Relaxed structures from a DFT study of an O vacancy holding one H in amorphous In-Zn oxide (In:Zn = 5:1)

They can include metastable forms and reference structures, such as a clean host or a free molecule. Learned potentials proposed many of the starting structures, and made any amorphous part.

A periodic cell (HIn60O101Zn12, charge +1), relaxed in r2SCAN:
174
Lattice="13.2524 0 0 0 13.2524 0 0 0 13.2524" pbc="T T T"
In 6.784 9.662 0.05
In 10.865 6.921 0.051
O 4.298 2.368 0.163
O 4.698 9.902 0.235
In 7.512 6.451 0.313
Zn 4.24 11.734 0.336
O 6.381 4.694 0.467
In 10.035 11.433 0.614
O 11.328 2.814 0.699
O 5.985 12.726 0.778
O 8.761 13.207 0.785
O 1.671 4.098 1.03
Zn 9.781 4.301 1.098
O 1.514 9.249 1.303
O 3.046 12.943 1.337
O 6.802 8.062 1.383
O 8.336 10.481 1.415
O 11.673 10.163 1.503
In 10.089 1.335 1.679
In 4.776 1.023 1.768
In 12.93 11.944 1.754
In 1.568 2.161 1.877
In 12.694 4.564 1.879
In 2.344 5.944 1.87
In 12.964 8.278 1.915
O 10.973 7.575 2.031
O 8.413 5.701 2.125
O 11.001 12.709 2.077
O 8.81 2.952 2.214
In 6.992 4.094 2.393
O 3.529 7.648 2.389
In 7.219 12.01 2.455
O 0.514 0.515 2.568
O 0.408 6.321 2.66
Zn 10.25 9.449 2.7
O 10.871 4.709 2.899
O 5.964 2.357 2.975
O 3.222 1.812 3.095
Zn 7.335 8.603 3.06
O 0.365 3.271 3.259
In 2.299 9.328 3.32
O 0.878 11.254 3.292
In 2.416 12.768 3.362
In 9.892 6.514 3.522
O 5.525 12.983 3.504
O 3.089 5.033 3.641
O 10.886 1.602 3.729
O 8.354 13.238 3.659
O 3.48 10.97 3.754
O 6.779 10.395 3.915
O 5.829 4.852 3.998
O 9.106 8.442 3.97
O 0.152 8.847 3.984
In 4.334 3.283 4.189
In 9.809 3.35 4.191
In 4.422 6.865 4.165
In 12.934 1.408 4.306
O 10.761 10.607 4.258
In 10.262 12.754 4.287
Zn 1.296 4.486 4.45
O 6.434 7.513 4.492
In 6.783 1.091 4.665
In 12.823 10.805 4.872
In 5.161 11.342 4.902
O 1.724 0.578 5.135
O 9.005 5.313 5.11
O 2.818 8.163 5.101
O 11.255 7.132 5.2
O 8.272 2.452 5.329
O 12.225 12.888 5.252
In 0.109 7.389 5.431
Zn 7.011 9.094 5.502
In 6.946 5.667 5.604
O 0.139 2.828 5.792
In 10.357 9.106 5.806
O 5.115 1.886 5.865
O 1.111 5.684 5.92
H 10.728 3.626 5.965
O 3.231 3.767 6.053
O 4.837 6.197 6.237
O 1.221 10.536 6.207
O 6.41 12.687 6.203
O 9.638 12.881 6.314
O 5.273 9.503 6.434
O 3.782 11.783 6.52
In 1.956 2.235 6.553
O 8.476 9.757 6.63
In 3.108 9.568 6.739
In 1.813 12.463 6.706
In 10.209 5.911 6.795
O 11.707 10.54 6.807
In 2.876 5.995 6.908
In 8.093 11.805 6.988
O 6.809 4.167 7.243
O 7.554 6.944 7.232
In 8.897 2.762 7.252
In 11.441 12.82 7.342
In 12.24 3.338 7.436
In 4.903 3.428 7.423
O 0.22 8.136 7.43
In 4.818 0.198 7.454
In 5.533 7.763 7.672
O 10.471 7.82 7.657
O 12.004 5.322 7.761
O 2.689 0.804 7.872
O 11.025 1.745 7.867
O 3.359 7.776 7.991
O 0.188 12.67 8.045
In 0.073 10.168 8.116
O 9.361 4.574 8.292
O 0.801 2.823 8.449
In 8.639 8.43 8.418
O 3.442 4.745 8.565
O 2.139 10.127 8.728
O 8.481 1.604 8.839
O 5.23 1.871 8.812
In 12.549 6.977 8.843
In 7.385 5.331 8.958
O 7.725 11.842 8.968
O 6.729 8.973 9.091
O 5.678 6.463 9.343
O 4.65 12.435 9.366
O 10.89 12.502 9.385
In 0.979 0.914 9.454
Zn 7.004 2.154 9.81
In 2.008 3.93 9.771
In 6.113 10.904 9.811
In 10.32 1.375 9.934
In 2.549 8.309 9.915
O 8.734 6.649 9.955
O 1.126 6.689 9.98
O 9.507 9.508 10.039
O 12.688 10.081 10.124
Zn 4.268 5.699 10.325
O 4.478 9.767 10.265
In 2.947 11.212 10.44
In 9.235 11.598 10.411
O 6.95 3.97 10.548
In 4.314 0.886 10.607
O 2.514 1.972 10.585
In 10.06 5.168 10.596
Zn 5.582 8.093 10.63
O 1.274 12.496 10.644
O 11.573 6.763 10.696
O 12.426 1.071 10.789
O 10.86 3.307 10.803
In 12.456 12.115 10.957
Zn 8.554 8.146 11.179
O 9.057 0.276 11.26
O 3.871 4.184 11.34
O 3.867 7.347 11.284
In 11.274 9.101 11.264
O 0.778 4.135 11.435
O 6.174 1.421 11.489
O 2.125 9.557 11.665
O 7.244 11.146 11.722
O 3.591 12.622 11.938
In 0.448 6.305 11.968
O 6.885 7.906 12.04
O 10.782 11.193 11.952
In 12.457 2.754 12.143
In 5.708 3.477 12.204
In 7.379 13.223 12.469
In 2.508 3.174 12.563
O 9.766 8.503 12.631
Zn 1.78 13.126 12.685
O 9.366 5.48 12.751
O 12.708 8.219 12.773
Zn 0.636 9.889 12.828
O 0.253 11.817 13.008
O 1.042 1.683 13.098
O 12.272 5.373 13.247
O 2.075 6.702 13.218
In 3.249 8.43 13.186

A periodic cell (HIn60O101Zn12, charge +1), relaxed in HSE06:
174
Lattice="13.2524 0 0 0 13.2524 0 0 0 13.2524" pbc="T T T"
O 12.303 5.393 0.001
In 10.898 6.939 0.044
In 6.787 9.662 0.041
O 4.321 2.378 0.166
O 4.705 9.9 0.239
In 7.52 6.451 0.321
Zn 4.269 11.75 0.334
O 6.417 4.679 0.454
In 10.025 11.464 0.614
O 8.811 0.01 0.743
O 11.36 2.823 0.69
O 6.004 12.755 0.79
O 1.704 4.105 1.04
Zn 9.777 4.319 1.115
O 1.5 9.236 1.328
O 3.066 12.955 1.349
O 6.848 8.074 1.371
O 8.301 10.543 1.375
O 11.654 10.175 1.495
In 10.12 1.36 1.668
In 4.776 1.036 1.777
In 12.91 11.946 1.758
In 1.566 2.18 1.895
In 12.692 4.572 1.881
In 2.365 5.954 1.871
In 12.978 8.266 1.948
O 11.005 7.559 2.029
O 8.412 5.697 2.127
O 11 12.721 2.081
O 8.822 2.954 2.222
In 6.996 4.088 2.391
O 3.527 7.651 2.408
In 7.194 12.005 2.473
O 0.512 0.529 2.567
O 0.43 6.306 2.65
Zn 10.283 9.445 2.71
O 10.873 4.712 2.899
O 5.974 2.354 2.974
O 3.227 1.846 3.088
Zn 7.32 8.59 3.074
O 0.364 3.289 3.264
In 2.303 9.336 3.327
O 0.844 11.262 3.295
In 2.387 12.768 3.342
In 9.893 6.514 3.518
O 5.528 12.991 3.512
O 3.117 5.048 3.639
O 10.884 1.609 3.723
O 8.342 13.202 3.677
O 3.454 10.995 3.752
O 9.117 8.441 3.943
O 6.73 10.39 3.913
O 5.858 4.827 4.007
O 0.162 8.838 4.008
In 4.352 3.291 4.19
In 9.804 3.352 4.191
In 4.402 6.896 4.187
In 12.922 1.408 4.302
O 10.767 10.606 4.272
In 10.257 12.758 4.289
Zn 1.316 4.538 4.413
O 6.414 7.513 4.495
In 6.787 1.094 4.665
In 12.818 10.805 4.886
In 5.134 11.365 4.891
O 1.723 0.563 5.12
O 8.998 5.326 5.105
O 2.847 8.219 5.091
O 11.253 7.133 5.191
O 12.212 12.892 5.247
O 8.294 2.429 5.342
In 0.076 7.398 5.469
Zn 6.96 9.107 5.514
In 6.936 5.675 5.605
O 0.129 2.795 5.804
In 10.329 9.112 5.803
O 5.124 1.883 5.853
O 1.14 5.721 5.902
H 10.72 3.631 5.958
O 3.235 3.743 6.058
O 4.809 6.209 6.224
O 1.212 10.533 6.226
O 6.396 12.684 6.208
O 9.647 12.849 6.319
In 1.953 2.219 6.529
O 5.252 9.494 6.474
O 3.772 11.777 6.517
O 8.451 9.771 6.614
In 1.808 12.458 6.688
In 10.21 5.908 6.783
In 3.104 9.565 6.75
O 11.714 10.534 6.807
In 2.884 5.959 6.93
In 8.08 11.81 6.98
In 8.941 2.758 7.247
O 6.772 4.192 7.238
O 7.502 6.956 7.233
In 11.442 12.814 7.342
In 12.259 3.329 7.445
In 4.908 3.394 7.412
In 4.807 0.181 7.455
O 0.166 8.123 7.46
O 10.394 7.824 7.597
O 12.011 5.314 7.738
In 5.508 7.749 7.685
O 2.685 0.797 7.842
O 11.031 1.755 7.871
O 3.333 7.758 7.993
O 0.19 12.685 8.023
In 0.063 10.154 8.123
O 9.347 4.581 8.25
In 8.607 8.44 8.401
O 0.811 2.8 8.456
O 3.429 4.713 8.571
O 2.127 10.112 8.737
O 8.498 1.639 8.843
O 5.223 1.847 8.799
In 7.377 5.324 8.947
In 12.584 6.918 8.872
O 7.724 11.805 8.956
O 6.717 8.965 9.103
O 5.669 6.453 9.345
In 0.98 0.887 9.442
O 4.65 12.424 9.365
O 10.896 12.515 9.385
Zn 6.998 2.15 9.802
In 2.053 3.84 9.787
In 6.111 10.895 9.818
In 10.319 1.378 9.937
In 2.559 8.317 9.921
O 8.726 6.617 9.951
O 1.119 6.734 10.023
O 9.5 9.505 10.024
O 12.663 10.105 10.119
Zn 4.255 5.692 10.325
O 4.469 9.771 10.267
In 2.938 11.205 10.444
In 9.238 11.597 10.389
O 6.929 3.966 10.536
In 4.332 0.856 10.61
O 2.529 1.917 10.59
In 10.055 5.172 10.624
Zn 5.589 8.08 10.635
O 1.26 12.48 10.637
O 11.558 6.75 10.674
O 12.431 1.074 10.795
O 10.859 3.313 10.809
In 12.446 12.12 10.967
O 9.037 0.264 11.222
Zn 8.564 8.125 11.165
O 3.868 4.162 11.336
O 3.866 7.349 11.28
In 11.268 9.113 11.25
O 0.809 4.125 11.431
O 6.173 1.409 11.489
O 2.127 9.56 11.676
O 7.221 11.156 11.719
O 3.581 12.608 11.934
In 0.485 6.305 11.993
O 6.9 7.906 12.046
O 10.77 11.205 11.953
In 12.474 2.757 12.131
In 5.716 3.471 12.199
In 7.394 13.222 12.472
In 2.53 3.172 12.589
O 9.789 8.489 12.603
Zn 1.778 13.132 12.69
O 9.389 5.504 12.766
O 12.711 8.217 12.755
Zn 0.633 9.885 12.847
O 0.25 11.821 13.025
O 1.065 1.7 13.113
O 2.104 6.717 13.229
In 3.257 8.445 13.169

A periodic cell (In60O102Zn12), relaxed in r2SCAN:
174
Lattice="13.2524 0 0 0 13.2524 0 0 0 13.2524" pbc="T T T"
In 6.771 9.686 0.047
O 4.32 2.358 0.111
O 4.69 9.926 0.235
In 7.503 6.463 0.284
Zn 4.235 11.76 0.307
O 6.371 4.7 0.432
In 10.035 11.431 0.605
O 11.34 2.838 0.694
O 8.799 13.228 0.72
O 5.996 12.746 0.756
O 1.691 4.101 1.004
Zn 9.742 4.315 1.062
O 1.51 9.267 1.274
O 3.052 12.959 1.326
O 6.808 8.077 1.37
O 8.319 10.507 1.395
O 11.673 10.174 1.49
In 4.764 1.04 1.74
In 10.098 1.352 1.661
In 12.931 11.959 1.736
In 12.65 4.573 1.85
In 1.548 2.174 1.861
In 2.318 5.941 1.866
In 12.949 8.276 1.862
O 10.952 7.574 1.983
O 8.787 2.95 2.149
O 8.389 5.711 2.096
O 11.001 12.715 2.066
In 6.979 4.108 2.377
O 3.506 7.653 2.373
In 7.208 12.02 2.442
O 0.509 0.523 2.564
O 0.375 6.332 2.612
Zn 10.269 9.447 2.695
O 5.929 2.381 2.945
O 10.833 4.71 2.872
Zn 7.337 8.619 3.048
O 3.206 1.834 3.077
O 0.319 3.28 3.208
In 2.276 9.349 3.291
O 0.882 11.264 3.269
In 2.42 12.778 3.345
In 9.884 6.521 3.494
O 5.508 12.99 3.48
O 8.352 13.241 3.637
O 10.871 1.607 3.714
O 3.026 5.034 3.652
O 3.482 10.97 3.733
O 0.136 8.861 3.931
O 6.789 10.41 3.906
O 5.786 4.894 3.958
O 9.113 8.451 3.954
In 4.388 6.874 4.148
In 4.315 3.312 4.166
In 9.78 3.358 4.182
O 10.757 10.61 4.25
In 12.922 1.428 4.295
In 10.265 12.764 4.276
Zn 1.234 4.442 4.482
O 6.396 7.558 4.457
In 6.753 1.097 4.628
In 12.818 10.808 4.848
In 5.162 11.338 4.885
O 1.739 0.564 5.122
O 8.935 5.404 5.062
O 2.755 8.155 5.074
O 8.124 2.548 5.217
O 11.304 7.105 5.164
O 12.242 12.891 5.232
In 0.161 7.424 5.396
Zn 7.014 9.098 5.506
In 6.919 5.736 5.564
O 0.235 2.874 5.729
In 10.366 9.066 5.797
O 5.082 1.877 5.854
O 1.087 5.689 5.931
O 3.258 3.787 6.057
O 10.58 3.642 6.151
O 4.812 6.231 6.211
O 1.231 10.522 6.158
O 6.423 12.688 6.172
O 9.673 12.904 6.31
O 5.248 9.504 6.399
In 2.015 2.215 6.532
O 3.798 11.776 6.5
O 8.487 9.764 6.617
In 10.319 5.793 6.734
In 3.091 9.555 6.708
In 1.833 12.443 6.686
O 11.712 10.515 6.782
In 2.869 5.973 6.904
In 8.119 11.82 6.958
In 8.74 3.009 7.145
O 6.8 4.228 7.223
O 7.465 7.003 7.219
In 11.484 12.783 7.339
In 4.83 0.192 7.431
In 12.277 3.316 7.389
In 4.919 3.419 7.418
O 0.226 8.158 7.407
O 10.456 7.758 7.603
In 5.503 7.796 7.677
O 2.7 0.776 7.861
O 12.015 5.267 7.951
O 3.336 7.778 7.976
O 0.236 12.528 8.048
O 11.566 1.537 8.093
In 0.083 10.189 8.109
O 0.895 2.833 8.388
O 9.289 4.707 8.389
In 8.645 8.399 8.4
O 3.475 4.754 8.564
O 8.618 1.728 8.704
O 2.154 10.142 8.702
O 5.293 1.859 8.781
In 12.562 7.007 8.831
O 7.711 11.9 8.934
In 7.344 5.4 8.987
O 6.734 9.004 9.078
O 4.651 12.444 9.347
In 0.874 0.928 9.397
O 5.636 6.505 9.362
O 10.914 12.448 9.387
Zn 7.123 2.108 9.777
In 2.046 3.896 9.754
In 6.12 10.925 9.786
In 10.393 1.397 9.88
In 2.55 8.346 9.908
O 8.689 6.732 9.985
O 1.123 6.753 9.988
O 9.505 9.537 9.999
O 12.714 10.067 10.13
O 4.473 9.792 10.243
Zn 4.231 5.731 10.344
In 2.944 11.249 10.405
In 9.23 11.627 10.376
O 6.945 3.946 10.494
In 10.073 5.202 10.463
In 4.32 0.906 10.569
O 2.499 1.947 10.57
Zn 5.57 8.134 10.627
O 1.265 12.531 10.62
O 11.55 6.821 10.682
O 10.87 3.339 10.786
O 12.425 1.06 10.863
In 12.453 12.108 10.96
O 9.004 0.342 11.142
Zn 8.53 8.233 11.182
In 11.26 9.11 11.232
O 3.875 4.178 11.313
O 3.856 7.38 11.293
O 6.197 1.42 11.432
O 0.802 4.151 11.407
O 2.136 9.598 11.654
O 7.247 11.162 11.699
O 10.761 11.21 11.939
O 3.59 12.646 11.914
In 0.46 6.316 11.954
O 6.863 7.941 12.037
In 12.451 2.801 12.128
In 5.729 3.473 12.158
In 7.391 13.239 12.439
In 2.518 3.168 12.545
O 9.765 8.544 12.624
Zn 1.761 13.159 12.614
O 9.348 5.492 12.714
O 12.708 8.227 12.766
Zn 0.629 9.9 12.795
O 0.251 11.827 12.992
O 1.044 1.697 13.089
O 12.272 5.375 13.204
O 2.072 6.715 13.215
In 10.847 6.918 13.244
In 3.236 8.452 13.187

A periodic cell (HIn60O101Zn12, charge +1), relaxed in r2SCAN:
174
Lattice="13.2524 0 0 0 13.2524 0 0 0 13.2524" pbc="T T T"
O 12.185 5.452 0.002
In 10.772 6.981 0.037
In 6.822 9.641 0.049
O 4.242 2.329 0.178
O 4.727 9.873 0.245
In 7.534 6.439 0.268
Zn 4.252 11.711 0.358
O 6.499 4.652 0.51
In 10.085 11.451 0.599
O 11.328 2.904 0.711
Zn 9.725 4.198 0.745
O 6.036 12.687 0.784
O 8.831 13.227 0.759
O 1.695 4.121 0.903
O 1.528 9.294 1.278
O 6.907 8.04 1.387
O 8.387 10.496 1.432
O 3.108 12.947 1.364
O 11.696 10.2 1.479
In 10.136 1.331 1.696
In 12.796 4.506 1.728
In 12.995 11.976 1.722
In 4.837 1.021 1.751
In 1.733 2.169 1.752
In 2.383 5.921 1.844
In 12.989 8.26 1.872
O 8.642 5.641 2.024
O 10.979 7.59 2.028
O 11.065 12.741 2.087
O 8.932 3.017 2.175
In 7.07 4.107 2.424
O 3.526 7.637 2.421
O 0.599 0.555 2.494
In 7.257 12.005 2.469
O 0.421 6.281 2.615
Zn 10.258 9.48 2.674
O 6.057 2.344 2.973
O 3.287 1.816 3.1
O 0.449 3.257 3.133
Zn 7.337 8.639 3.074
O 11.21 4.741 3.337
In 2.305 9.356 3.283
O 0.911 11.299 3.287
In 2.464 12.797 3.367
In 9.879 6.563 3.51
O 5.569 12.964 3.51
O 8.408 0.046 3.607
O 3.106 5.004 3.648
O 10.924 1.661 3.75
O 3.503 10.965 3.773
O 0.16 8.879 3.918
O 5.875 4.835 3.997
O 9.122 8.459 3.986
O 6.837 10.398 3.951
H 11.827 4.948 4.057
In 13.013 1.431 4.226
In 4.382 3.265 4.202
In 9.733 3.315 4.173
In 4.409 6.867 4.178
O 10.774 10.617 4.23
In 10.294 12.756 4.275
Zn 1.286 4.482 4.408
O 6.442 7.497 4.467
In 6.814 1.06 4.676
In 12.833 10.832 4.838
In 5.191 11.325 4.913
O 8.996 5.25 5.025
O 1.737 0.628 5.128
O 2.711 8.149 5.108
O 11.339 7.136 5.168
O 12.252 12.928 5.216
O 8.313 2.427 5.387
In 0.263 7.483 5.414
Zn 7.037 9.039 5.534
In 6.943 5.659 5.626
O 0.171 2.939 5.668
O 5.169 1.87 5.842
In 10.409 9.078 5.781
O 1.076 5.669 5.917
O 3.309 3.769 6.134
O 4.825 6.202 6.218
O 1.23 10.568 6.174
O 6.444 12.658 6.213
O 9.651 12.835 6.288
O 5.274 9.475 6.406
O 3.795 11.777 6.522
In 1.926 2.291 6.589
O 8.532 9.685 6.648
In 10.387 5.723 6.684
In 3.105 9.583 6.719
In 1.829 12.499 6.687
O 11.712 10.523 6.765
In 2.876 5.965 6.904
In 8.127 11.745 6.984
O 7.503 6.942 7.216
In 8.867 2.774 7.33
In 12.144 3.457 7.256
O 6.823 4.153 7.277
In 11.463 12.894 7.305
In 4.94 3.333 7.435
O 0.214 8.171 7.429
In 4.849 0.149 7.489
O 10.513 7.622 7.655
In 5.507 7.749 7.694
O 2.73 0.822 7.842
O 10.965 1.813 7.768
O 3.337 7.793 7.955
O 0.197 12.675 8.025
In 0.089 10.238 8.086
O 0.685 2.756 8.341
O 9.391 4.593 8.35
In 8.663 8.331 8.4
O 12.422 5.088 8.601
O 3.018 4.829 8.678
O 2.149 10.156 8.699
O 5.29 1.829 8.823
In 12.374 7.166 8.845
O 8.472 1.547 8.858
In 7.342 5.313 9.029
O 7.71 11.79 8.952
O 6.739 8.889 9.12
O 5.558 6.355 9.304
O 10.891 12.525 9.334
In 1.081 4.577 9.399
O 4.683 12.405 9.399
In 1.074 0.995 9.456
In 6.128 10.829 9.829
In 10.331 1.382 9.915
Zn 7.042 2.127 9.882
O 8.703 6.666 9.936
In 2.523 8.335 9.871
O 0.999 6.804 10.014
O 9.519 9.495 9.984
O 12.664 10.074 10.078
Zn 4.034 5.607 10.229
O 4.469 9.72 10.258
In 2.969 11.216 10.418
In 9.248 11.593 10.363
In 10.131 5.18 10.466
O 2.588 1.918 10.617
O 7.007 3.931 10.603
Zn 5.527 7.973 10.624
O 1.289 12.508 10.586
In 4.346 0.86 10.658
O 12.432 1.08 10.737
O 11.479 6.897 10.753
O 10.768 3.272 10.906
In 12.475 12.131 10.882
Zn 8.518 8.173 11.15
O 9.066 0.251 11.235
O 3.779 7.317 11.235
In 11.244 9.146 11.28
O 0.676 4.206 11.406
O 6.197 1.392 11.54
O 4.026 4.339 11.572
O 2.098 9.582 11.631
O 7.272 11.104 11.721
O 10.799 11.219 11.915
In 0.387 6.405 12.02
O 6.851 7.877 12.03
O 3.592 12.568 11.96
In 12.46 2.729 12.1
In 2.482 3.232 12.308
In 5.725 3.451 12.273
In 7.415 13.182 12.469
O 9.34 5.512 12.612
O 9.684 8.581 12.643
Zn 1.777 13.179 12.571
O 12.676 8.278 12.803
Zn 0.635 9.94 12.817
O 1.023 1.722 13.023
O 0.257 11.864 12.963
In 3.241 8.456 13.108
O 2.016 6.778 13.25

A periodic cell (HIn60O101Zn12, charge +1), relaxed in HSE06:
174
Lattice="13.2524 0 0 0 13.2524 0 0 0 13.2524" pbc="T T T"
O 12.21 5.479 0.012
O 2.04 6.794 0.019
In 10.793 6.998 0.025
In 6.816 9.638 0.04
O 4.262 2.313 0.147
In 7.545 6.437 0.271
O 4.724 9.863 0.253
Zn 4.269 11.718 0.363
O 6.543 4.633 0.489
In 10.074 11.48 0.6
O 8.899 0.039 0.702
O 11.344 2.919 0.701
Zn 9.733 4.216 0.759
O 6.054 12.711 0.789
O 1.722 4.126 0.913
O 1.507 9.287 1.302
O 6.957 8.05 1.371
O 8.338 10.561 1.378
O 3.135 12.949 1.391
O 11.667 10.223 1.463
In 4.834 1.031 1.739
In 10.169 1.354 1.7
In 12.813 4.52 1.724
In 12.974 11.981 1.733
In 1.721 2.183 1.763
In 2.41 5.921 1.853
In 13.012 8.231 1.894
O 8.651 5.64 2.02
O 11.014 7.576 2.023
O 11.064 12.756 2.103
O 8.958 3.023 2.197
In 7.089 4.091 2.408
O 3.516 7.636 2.449
O 0.601 0.564 2.504
In 7.228 11.988 2.485
O 0.449 6.269 2.604
Zn 10.313 9.473 2.691
O 6.078 2.328 2.924
O 3.294 1.853 3.075
O 0.438 3.27 3.131
Zn 7.329 8.63 3.079
O 11.213 4.752 3.331
In 2.302 9.372 3.291
O 0.883 11.308 3.293
In 2.444 12.801 3.358
In 9.885 6.568 3.5
O 5.582 12.957 3.516
O 8.411 0.004 3.61
O 3.136 5.005 3.658
O 10.937 1.673 3.758
O 3.481 10.99 3.781
O 0.17 8.869 3.937
O 5.931 4.789 4.001
O 9.136 8.461 3.955
O 6.801 10.386 3.954
H 11.826 4.952 4.05
In 13.022 1.436 4.237
In 4.407 3.275 4.17
In 9.749 3.326 4.187
In 4.371 6.925 4.218
O 10.791 10.619 4.245
In 10.303 12.759 4.28
Zn 1.302 4.5 4.394
O 6.416 7.5 4.459
In 6.84 1.06 4.641
In 12.835 10.833 4.857
In 5.172 11.337 4.909
O 8.996 5.271 5.014
O 1.752 0.627 5.125
O 2.74 8.22 5.098
O 11.336 7.16 5.172
O 12.252 12.937 5.222
O 8.357 2.401 5.397
In 0.241 7.497 5.452
Zn 7.008 9.04 5.547
In 6.939 5.684 5.607
O 5.201 1.879 5.73
O 0.218 2.935 5.672
In 10.401 9.083 5.786
O 1.129 5.713 5.886
O 3.357 3.746 6.202
O 4.807 6.218 6.204
O 1.225 10.574 6.196
O 6.426 12.651 6.227
O 9.665 12.785 6.29
O 5.264 9.474 6.431
O 3.781 11.759 6.53
In 1.948 2.292 6.615
O 8.53 9.684 6.642
In 10.39 5.709 6.669
In 3.101 9.583 6.736
In 1.818 12.503 6.674
O 11.724 10.503 6.763
In 2.895 5.92 6.944
In 8.116 11.74 6.979
In 12.154 3.455 7.225
O 7.465 6.968 7.196
In 8.917 2.794 7.326
In 5.054 3.225 7.339
O 6.847 4.175 7.253
In 11.464 12.906 7.309
In 4.841 0.066 7.534
O 0.18 8.17 7.455
O 10.482 7.598 7.646
In 5.488 7.743 7.704
O 2.735 0.8 7.833
O 10.987 1.814 7.766
O 3.323 7.79 7.953
O 0.196 12.682 8.013
In 0.081 10.236 8.097
O 0.686 2.742 8.352
O 9.377 4.606 8.358
In 8.644 8.319 8.395
O 12.428 5.091 8.566
O 2.908 4.897 8.74
O 2.134 10.136 8.718
O 8.498 1.583 8.845
O 5.308 1.769 8.773
In 12.341 7.155 8.853
O 7.695 11.756 8.938
In 7.32 5.3 9.027
O 6.727 8.876 9.125
O 5.542 6.341 9.297
O 10.891 12.539 9.332
In 1.017 4.574 9.424
O 4.676 12.381 9.437
In 1.078 0.984 9.456
In 10.331 1.387 9.916
Zn 7.045 2.091 9.876
O 8.664 6.652 9.931
In 2.499 8.316 9.865
In 6.13 10.806 9.852
O 9.501 9.496 9.973
O 0.945 6.835 10.057
O 12.632 10.098 10.076
Zn 4.013 5.598 10.234
O 4.464 9.721 10.274
In 9.245 11.596 10.338
In 2.951 11.194 10.435
In 10.102 5.185 10.468
O 2.599 1.875 10.636
O 6.976 3.907 10.577
Zn 5.52 7.955 10.626
O 1.269 12.497 10.58
In 4.349 0.828 10.689
O 11.423 6.906 10.729
O 12.427 1.081 10.753
O 10.772 3.284 10.896
In 12.457 12.137 10.887
Zn 8.513 8.161 11.144
O 9.025 0.246 11.181
O 3.758 7.324 11.224
In 11.225 9.159 11.27
O 0.675 4.195 11.426
O 6.194 1.371 11.531
O 4.022 4.338 11.59
O 2.081 9.573 11.636
O 7.251 11.107 11.722
O 10.778 11.233 11.911
O 6.848 7.871 12.036
O 3.564 12.544 11.969
In 12.457 2.732 12.094
In 0.416 6.42 12.053
In 2.493 3.216 12.311
In 5.724 3.45 12.26
In 7.431 13.18 12.475
O 9.355 5.531 12.619
O 9.693 8.572 12.625
Zn 1.754 13.184 12.56
O 12.668 8.277 12.796
Zn 0.623 9.94 12.837
O 1.029 1.736 13.037
O 0.245 11.868 12.982
In 3.243 8.467 13.077
